Relaxed structures: Fm-3m Al(111) on Fm-3m YH2(111)

12 cells of Al(111) on 7 of YH2(111), with [1-21] along [2-31]; the film is strained by −0.3% and −0.3% in the plane and +0.4% along its normal. The learned potential PET-MAD placed the film on the substrate, for up to three pairs of terminations. DFT then relaxed up to 6 Å on each side of the interface, with the rest of the substrate held and the rest of the film rigid, and the same atoms of each slab alone.

The interface (Al72H56Y28), relaxed in r2SCAN+rVV10:
156
Lattice="-1.8355 9.5376 0 -7.342 -6.3584 0 0 0 38.4" pbc="T T F"
H -7.349 -4.236 7.088
H -5.514 -1.057 7.088
H -1.843 -1.057 7.088
H -7.349 2.123 7.088
H -3.678 2.122 7.088
H -5.514 5.302 7.088
H -1.843 5.302 7.088
Y -5.515 -3.184 8.018
Y -7.351 -0.005 8.018
Y -3.68 -0.005 8.018
Y -0.009 -0.005 8.018
Y -5.515 3.175 8.018
Y -1.844 3.175 8.018
Y -3.68 6.354 8.018
H -7.356 -2.123 8.698
H -3.685 -2.123 8.698
H -5.521 1.056 8.698
H -1.85 1.056 8.698
H -7.356 4.236 8.698
H -3.685 4.236 8.698
H -1.85 7.415 8.698
H -5.515 -3.181 10.212
H -7.351 -0.002 10.212
H -3.68 -0.002 10.212
H -0.009 -0.002 10.212
H -5.515 3.178 10.212
H -1.844 3.178 10.212
H -3.68 6.357 10.212
Y -7.351 -2.123 10.985
Y -3.68 -2.123 10.985
Y -5.515 1.057 10.985
Y -1.844 1.057 10.985
Y -7.351 4.236 10.985
Y -3.68 4.236 10.985
Y -1.844 7.415 10.985
H -7.35 -4.24 11.729
H -5.514 -1.061 11.729
H -1.843 -1.061 11.729
H -7.35 2.118 11.729
H -3.679 2.118 11.729
H -5.514 5.297 11.729
H -1.843 5.298 11.729
H -7.355 -2.125 13.239
H -3.67 -2.11 13.24
H -5.502 1.06 13.228
H -1.84 1.061 13.224
H -7.332 4.229 13.239
H -3.671 4.232 13.226
H -1.837 7.416 13.245
Y -7.352 -4.259 13.923
Y -5.517 -1.045 13.922
Y -1.819 -1.047 13.938
Y -7.335 2.095 13.937
Y -5.484 5.291 13.922
Y -1.858 5.3 13.939
Y -3.667 2.116 13.951
H -5.505 -3.18 14.717
H -3.671 -0.012 14.719
H -5.512 3.174 14.719
H -1.829 3.182 14.718
H -7.37 -0.011 14.759
H -9.156 3.154 14.757
H -3.667 6.385 14.762
H -7.364 -4.27 16.172
H -5.513 -1.019 16.172
H -1.799 -1.038 16.216
H -7.331 2.076 16.213
H -3.669 2.111 16.198
H -5.467 5.272 16.175
H -1.873 5.31 16.216
H -3.673 -2.117 16.91
Y -7.318 -6.323 17.049
Y -5.5 -3.184 16.983
H -7.339 -2.133 16.964
Y -3.681 -0.007 16.966
Y -5.498 3.189 16.972
Y -1.823 3.168 16.963
H -7.328 4.236 17.014
Y -7.319 -0.042 17.061
Y -3.713 6.353 17.062
H -1.834 7.416 17.284
H -5.459 1.072 17.546
H -3.679 4.188 17.541
H -1.87 1.095 17.55
Al -4.951 1.126 19.598
Al -2.167 1.485 19.587
Al -3.86 3.723 19.591
Al -6.792 -4.26 19.678
Al -5.768 -1.533 19.675
Al -5.757 5.762 19.677
Al -3.017 -1.123 19.778
Al -6.789 3.159 19.795
Al -1.18 4.301 19.762
Al -7.647 0.548 20.009
Al -3.021 6.349 20.011
Al -2.157 8.969 20.004
Al -4.6 -0.544 22.042
Al -3.658 2.098 21.978
Al -0.898 2.618 22.042
Al -5.478 4.242 22.047
Al -5.488 -3.191 22.061
Al -7.315 -1.098 22.131
Al -1.861 -0.002 22.129
Al -6.386 1.602 22.117
Al -8.236 3.725 22.147
Al -2.737 4.724 22.125
Al -4.611 6.881 22.148
Al -1.831 7.415 22.222
Al -7.055 -2.653 24.441
Al -4.302 -2.124 24.441
Al -6.137 -0.004 24.441
Al -3.384 0.526 24.441
Al -0.631 1.056 24.441
Al -7.973 2.115 24.441
Al -5.22 2.645 24.441
Al -2.466 3.175 24.441
Al -7.055 4.765 24.441
Al -4.302 5.294 24.441
Al -1.549 5.824 24.441
Al -3.384 7.944 24.441
Al -6.749 -4.243 26.747
Al -5.832 -1.594 26.747
Al -3.078 -1.064 26.747
Al -7.667 0.526 26.747
Al -4.914 1.056 26.747
Al -2.161 1.585 26.747
Al -6.749 3.175 26.747
Al -3.996 3.705 26.747
Al -1.243 4.235 26.747
Al -5.832 5.824 26.747
Al -3.078 6.354 26.747
Al -2.161 9.004 26.747
Al -5.522 -3.187 29.049
Al -7.357 -1.067 29.049
Al -4.604 -0.538 29.049
Al -1.851 -0.008 29.049
Al -6.439 1.582 29.049
Al -3.686 2.112 29.049
Al -0.933 2.642 29.049
Al -8.275 3.701 29.049
Al -5.522 4.231 29.049
Al -2.768 4.761 29.049
Al -4.604 6.88 29.049
Al -1.851 7.41 29.049
Al -7.045 -2.655 31.373
Al -4.292 -2.126 31.373
Al -6.127 -0.006 31.373
Al -3.374 0.524 31.373
Al -0.621 1.054 31.373
Al -7.963 2.113 31.373
Al -5.209 2.643 31.373
Al -2.456 3.173 31.373
Al -7.045 4.763 31.373
Al -4.292 5.292 31.373
Al -1.538 5.822 31.373
Al -3.374 7.942 31.373

The strained slab of Fm-3m Al(111) alone (Al72), relaxed in r2SCAN+rVV10:
72
Lattice="-1.8355 9.5376 0 -7.342 -6.3584 0 0 0 25.6" pbc="T T F"
Al -6.708 -4.242 6.961
Al -5.79 -1.593 6.961
Al -3.037 -1.063 6.961
Al -7.626 0.526 6.961
Al -4.872 1.056 6.961
Al -2.119 1.586 6.961
Al -6.708 3.176 6.961
Al -3.955 3.706 6.961
Al -1.202 4.236 6.961
Al -5.79 5.825 6.961
Al -3.037 6.355 6.961
Al -2.119 9.004 6.961
Al -5.495 -3.178 9.308
Al -7.33 -1.059 9.308
Al -4.577 -0.529 9.308
Al -1.824 0.001 9.308
Al -6.412 1.591 9.308
Al -3.659 2.121 9.308
Al -0.906 2.65 9.308
Al -8.248 3.71 9.308
Al -5.495 4.24 9.308
Al -2.741 4.77 9.308
Al -4.577 6.889 9.308
Al -1.824 7.419 9.308
Al -7.015 -2.649 11.647
Al -4.262 -2.119 11.647
Al -6.098 0 11.647
Al -3.344 0.53 11.647
Al -0.591 1.06 11.647
Al -7.933 2.12 11.647
Al -5.18 2.65 11.647
Al -2.427 3.179 11.647
Al -7.015 4.769 11.647
Al -4.262 5.299 11.647
Al -1.509 5.829 11.647
Al -3.344 7.948 11.647
Al -6.709 -4.239 13.953
Al -5.792 -1.589 13.953
Al -3.038 -1.059 13.953
Al -7.627 0.53 13.953
Al -4.874 1.06 13.953
Al -2.121 1.59 13.953
Al -6.709 3.179 13.953
Al -3.956 3.709 13.953
Al -1.203 4.239 13.953
Al -5.792 5.829 13.953
Al -3.038 6.359 13.953
Al -2.121 9.008 13.953
Al -5.482 -3.183 16.255
Al -7.317 -1.063 16.255
Al -4.564 -0.533 16.255
Al -1.811 -0.003 16.255
Al -6.4 1.586 16.255
Al -3.646 2.116 16.255
Al -0.893 2.646 16.255
Al -8.235 3.706 16.255
Al -5.482 4.236 16.255
Al -2.729 4.765 16.255
Al -4.564 6.885 16.255
Al -1.811 7.415 16.255
Al -7.005 -2.651 18.578
Al -4.252 -2.121 18.578
Al -6.087 -0.002 18.578
Al -3.334 0.528 18.578
Al -0.581 1.058 18.578
Al -7.923 2.118 18.578
Al -5.169 2.648 18.578
Al -2.416 3.177 18.578
Al -7.005 4.767 18.578
Al -4.252 5.297 18.578
Al -1.498 5.827 18.578
Al -3.334 7.946 18.578
